Relaxed structures: P4/nmm ThOS(001) on I-42d CuInSe2(110)

6 cells of ThOS(001) on 2 of CuInSe2(110), with [100] along [1-10]; the film is strained by +3.1% and −2.4% in the plane and −0.2% along its normal. The learned potential PET-MAD placed the film on the substrate, for up to three pairs of terminations. DFT then relaxed up to 6 Å on each side of the interface, with the rest of the substrate held and the rest of the film rigid, and the same atoms of each slab alone.

The interface (22 Cu, 22 In, 48 O, 48 S, 44 Se and 48 Th atoms), relaxed in r2SCAN+rVV10:
232
Lattice="4.7131 6.689 0 -9.4933 6.689 0 0 0 61.44" pbc="T T F"
Se -6.941 7.616 6.788
Se 0.162 7.616 6.788
Se -2.388 4.078 6.955
Se -4.778 10.767 6.955
In -9.012 6.515 7.66
In -1.908 6.515 7.66
Cu -6.826 9.763 7.676
Cu 0.277 9.763 7.676
Cu -6.184 6.815 8.897
Cu 0.919 6.815 8.897
Se -5.91 4.343 9
Se 1.193 4.343 9
In -1.187 3.265 9.102
In -3.577 9.954 9.102
Se -3.761 7.378 9.232
Se 3.342 7.378 9.232
Se -7.209 7.451 11.001
Se -0.106 7.451 11.001
In -4.744 3.377 11.124
In 2.359 3.377 11.124
Cu -2.399 6.683 11.108
Cu 4.705 6.683 11.108
Se -2.302 4.273 11.259
Se -4.692 10.962 11.259
Se -1.115 0.937 13.049
Se -3.506 7.626 13.049
Cu -1.195 3.345 13.173
In -5.942 6.689 13.173
In 1.161 6.689 13.173
Cu -3.585 10.034 13.173
Se 1.099 4.08 13.296
Se -1.291 10.769 13.296
Se -2.453 4.08 15.095
Se -4.843 10.769 15.095
In 0 0 15.218
Cu -4.747 3.344 15.218
Cu 2.357 3.344 15.218
In -2.39 6.689 15.218
Se -7.057 7.626 15.342
Se 0.046 7.626 15.342
Se -5.862 4.282 17.14
Se 1.241 4.282 17.14
In -1.195 3.345 17.264
Cu -5.942 6.689 17.264
Cu 1.161 6.689 17.264
In -3.585 10.034 17.264
Se -3.648 7.424 17.387
Se 3.455 7.424 17.387
Se -7.199 7.424 19.186
Se -0.096 7.424 19.186
Cu 0 0 19.31
In -4.747 3.344 19.31
In 2.357 3.344 19.31
Cu -2.39 6.689 19.31
Se -2.31 4.282 19.433
Se -4.701 10.971 19.433
Se -1.115 0.937 21.232
Se -3.506 7.626 21.232
Cu -1.195 3.345 21.355
In -5.942 6.689 21.355
In 1.161 6.689 21.355
Cu -3.585 10.034 21.355
Se 1.099 4.08 21.479
Se -1.291 10.769 21.479
Se -2.589 4.173 23.177
Cu -7.002 9.904 23.268
Se -4.741 10.695 23.338
In -4.69 13.304 23.339
Se -0.056 7.735 23.45
Cu -4.872 3.46 23.533
In -2.483 6.771 23.492
Se -6.969 7.539 23.599
Se 1.229 4.37 24.947
In -1.095 3.301 25.083
Cu 1.165 6.747 25.21
Se 3.43 7.449 25.361
Se -5.877 4.335 25.548
In -3.612 10.057 25.646
Cu -5.979 6.777 25.749
Se -3.641 7.435 25.798
In 2.122 3.44 27.144
In 0.388 9.604 27.098
Se -2.034 4.104 27.348
Cu -2.069 6.556 27.367
Se 0.28 7.093 27.393
Cu -0.256 0.331 27.502
Se -7.452 7.622 27.48
Se -5.083 11.272 27.457
S 1.185 4.165 29.44
S -1.207 0.864 29.489
S -4.467 3.16 29.657
S -2.128 6.489 29.684
S -5.04 8.596 29.695
S -2.686 11.883 29.692
Th 0.766 6.975 30.621
Th -7.881 8.026 30.598
Th -5.497 11.403 30.648
Th -1.592 3.618 30.656
Th -4.759 5.883 30.803
Th -2.424 9.193 30.812
O 0.006 2.51 31.945
O 2.351 5.845 31.939
O -2.752 1.945 31.985
O -3.14 4.707 32.039
O -0.38 5.271 31.97
O -9.101 6.412 32.016
O -0.771 8.06 32.032
O -6.751 9.768 32.011
O -6.355 6.981 32.067
O -3.991 10.328 32.091
O -5.904 4.166 32.158
O -3.564 7.516 32.178
Th -1.173 0.829 33.329
Th 1.189 4.169 33.335
Th -4.329 3.05 33.414
Th -7.513 5.301 33.406
Th -1.963 6.392 33.4
Th -5.177 8.651 33.405
S -1.579 3.618 34.461
S -4.744 5.848 34.461
S 0.777 6.963 34.461
S -7.908 8.078 34.461
S -2.387 9.192 34.461
S -5.552 11.422 34.461
S -1.175 0.83 36.334
S -4.339 3.06 36.334
S 1.182 4.175 36.334
S -7.504 5.29 36.334
S -1.983 6.405 36.334
S -5.147 8.634 36.334
Th -1.579 3.618 37.418
Th -4.743 5.848 37.418
Th 0.778 6.963 37.418
Th -7.908 8.078 37.418
Th -2.387 9.193 37.418
Th -5.551 11.422 37.418
O -2.758 1.947 38.773
O 0.003 2.505 38.764
O -5.922 4.176 38.773
O -3.161 4.735 38.764
O -0.401 5.291 38.773
O 2.36 5.85 38.764
O -9.087 6.406 38.773
O -6.325 6.964 38.764
O -3.566 7.521 38.773
O -0.804 8.079 38.764
O -6.73 9.751 38.773
O -3.969 10.309 38.764
Th -1.175 0.833 40.118
Th -4.339 3.062 40.118
Th 1.182 4.177 40.118
Th -7.503 5.292 40.118
Th -1.982 6.407 40.118
Th -5.147 8.636 40.118
S -1.579 3.618 41.202
S -4.744 5.848 41.202
S 0.777 6.963 41.202
S -7.908 8.078 41.202
S -2.387 9.192 41.202
S -5.552 11.422 41.202
S -1.175 0.83 43.075
S -4.339 3.06 43.075
S 1.182 4.175 43.075
S -7.504 5.29 43.075
S -1.983 6.405 43.075
S -5.147 8.634 43.075
Th -1.579 3.618 44.159
Th -4.743 5.848 44.159
Th 0.778 6.963 44.159
Th -7.908 8.078 44.159
Th -2.387 9.193 44.159
Th -5.551 11.422 44.159
O -2.758 1.947 45.514
O 0.003 2.505 45.505
O -5.922 4.176 45.514
O -3.161 4.735 45.505
O -0.401 5.291 45.514
O 2.36 5.85 45.505
O -9.087 6.406 45.514
O -6.325 6.964 45.505
O -3.566 7.521 45.514
O -0.804 8.079 45.505
O -6.73 9.751 45.514
O -3.969 10.309 45.505
Th -1.175 0.833 46.859
Th -4.339 3.062 46.859
Th 1.182 4.177 46.859
Th -7.503 5.292 46.859
Th -1.982 6.407 46.859
Th -5.147 8.636 46.859
S -1.579 3.618 47.943
S -4.744 5.848 47.943
S 0.777 6.963 47.943
S -7.908 8.078 47.943
S -2.387 9.192 47.943
S -5.552 11.422 47.943
S -1.175 0.83 49.816
S -4.339 3.06 49.816
S 1.182 4.175 49.816
S -7.504 5.29 49.816
S -1.983 6.405 49.816
S -5.147 8.634 49.816
Th -1.578 3.618 50.894
Th -4.743 5.848 50.894
Th 0.778 6.963 50.894
Th -7.907 8.078 50.894
Th -2.386 9.192 50.894
Th -5.551 11.422 50.894
O -2.754 1.948 52.245
O 0.005 2.506 52.226
O -5.918 4.177 52.245
O -3.159 4.736 52.226
O -0.397 5.292 52.245
O 2.362 5.85 52.226
O -9.083 6.407 52.245
O -6.324 6.965 52.226
O -3.562 7.522 52.245
O -0.803 8.08 52.226
O -6.726 9.752 52.245
O -3.967 10.31 52.226
Th -1.174 0.832 53.561
Th -4.338 3.061 53.561
Th 1.183 4.176 53.561
Th -7.502 5.291 53.561
Th -1.981 6.406 53.561
Th -5.146 8.636 53.561
S -1.583 3.622 54.687
S -4.747 5.851 54.687
S 0.774 6.966 54.687
S -7.912 8.081 54.687
S -2.391 9.196 54.687
S -5.555 11.426 54.687

The strained slab of P4/nmm ThOS(001) alone (48 O, 48 S and 48 Th atoms), relaxed in r2SCAN+rVV10:
144
Lattice="4.7131 6.689 0 -9.4933 6.689 0 0 0 38.4" pbc="T T F"
S -1.181 0.837 6.611
S -4.345 3.066 6.612
S 1.176 4.181 6.611
S -7.51 5.296 6.611
S -1.989 6.411 6.611
S -5.153 8.64 6.611
Th -1.584 3.623 7.753
Th -4.748 5.853 7.753
Th 0.773 6.968 7.753
Th -7.913 8.082 7.753
Th -2.392 9.196 7.753
Th -5.556 11.427 7.753
O -2.762 1.951 9.123
O -0.002 2.508 9.084
O -5.926 4.181 9.123
O -3.166 4.738 9.083
O -0.406 5.296 9.123
O 2.355 5.853 9.084
O -9.091 6.411 9.123
O -6.33 6.968 9.083
O -3.57 7.526 9.122
O -0.81 8.082 9.083
O -6.734 9.755 9.124
O -3.974 10.312 9.083
Th -1.18 0.836 10.444
Th -4.344 3.066 10.444
Th 1.177 4.181 10.444
Th -7.508 5.295 10.444
Th -1.987 6.41 10.444
Th -5.152 8.64 10.444
S -1.584 3.623 11.524
S -4.748 5.852 11.524
S 0.773 6.967 11.524
S -7.912 8.082 11.524
S -2.392 9.197 11.524
S -5.556 11.427 11.524
S -1.179 0.835 13.397
S -4.343 3.065 13.397
S 1.177 4.18 13.397
S -7.508 5.294 13.397
S -1.987 6.409 13.397
S -5.151 8.639 13.397
Th -1.583 3.623 14.481
Th -4.747 5.852 14.481
Th 0.774 6.967 14.481
Th -7.912 8.082 14.481
Th -2.391 9.197 14.481
Th -5.555 11.427 14.481
O -2.762 1.951 15.836
O -0.001 2.51 15.827
O -5.926 4.181 15.836
O -3.165 4.739 15.827
O -0.405 5.296 15.836
O 2.356 5.854 15.827
O -9.091 6.411 15.836
O -6.33 6.969 15.827
O -3.57 7.525 15.836
O -0.809 8.084 15.827
O -6.734 9.755 15.836
O -3.973 10.313 15.827
Th -1.179 0.837 17.181
Th -4.343 3.067 17.181
Th 1.178 4.182 17.181
Th -7.508 5.296 17.181
Th -1.987 6.411 17.181
Th -5.151 8.641 17.181
S -1.584 3.623 18.265
S -4.748 5.852 18.265
S 0.773 6.967 18.265
S -7.912 8.082 18.265
S -2.392 9.197 18.265
S -5.556 11.427 18.265
S -1.179 0.835 20.138
S -4.343 3.065 20.138
S 1.177 4.18 20.138
S -7.508 5.294 20.138
S -1.987 6.409 20.138
S -5.151 8.639 20.138
Th -1.583 3.623 21.222
Th -4.747 5.852 21.222
Th 0.774 6.967 21.222
Th -7.912 8.082 21.222
Th -2.391 9.197 21.222
Th -5.555 11.427 21.222
O -2.762 1.951 22.577
O -0.001 2.51 22.568
O -5.926 4.181 22.577
O -3.165 4.739 22.568
O -0.405 5.296 22.577
O 2.356 5.854 22.568
O -9.091 6.411 22.577
O -6.33 6.969 22.568
O -3.57 7.525 22.577
O -0.809 8.084 22.568
O -6.734 9.755 22.577
O -3.973 10.313 22.568
Th -1.179 0.837 23.922
Th -4.343 3.067 23.922
Th 1.178 4.182 23.922
Th -7.508 5.296 23.922
Th -1.987 6.411 23.922
Th -5.151 8.641 23.922
S -1.584 3.623 25.006
S -4.748 5.852 25.006
S 0.773 6.967 25.006
S -7.912 8.082 25.006
S -2.392 9.197 25.006
S -5.556 11.427 25.006
S -1.179 0.835 26.879
S -4.343 3.065 26.879
S 1.177 4.18 26.879
S -7.508 5.294 26.879
S -1.987 6.409 26.879
S -5.151 8.639 26.879
Th -1.582 3.623 27.957
Th -4.747 5.852 27.957
Th 0.774 6.967 27.957
Th -7.911 8.082 27.957
Th -2.39 9.197 27.957
Th -5.555 11.427 27.957
O -2.758 1.952 29.308
O 0.001 2.51 29.289
O -5.923 4.182 29.308
O -3.164 4.74 29.289
O -0.402 5.297 29.308
O 2.357 5.855 29.289
O -9.087 6.412 29.308
O -6.328 6.97 29.289
O -3.566 7.526 29.308
O -0.807 8.085 29.289
O -6.73 9.756 29.308
O -3.971 10.314 29.289
Th -1.178 0.836 30.623
Th -4.342 3.066 30.623
Th 1.179 4.181 30.623
Th -7.507 5.295 30.623
Th -1.986 6.41 30.623
Th -5.15 8.64 30.623
S -1.587 3.626 31.75
S -4.752 5.856 31.75
S 0.769 6.971 31.75
S -7.916 8.086 31.75
S -2.395 9.2 31.75
S -5.559 11.43 31.75
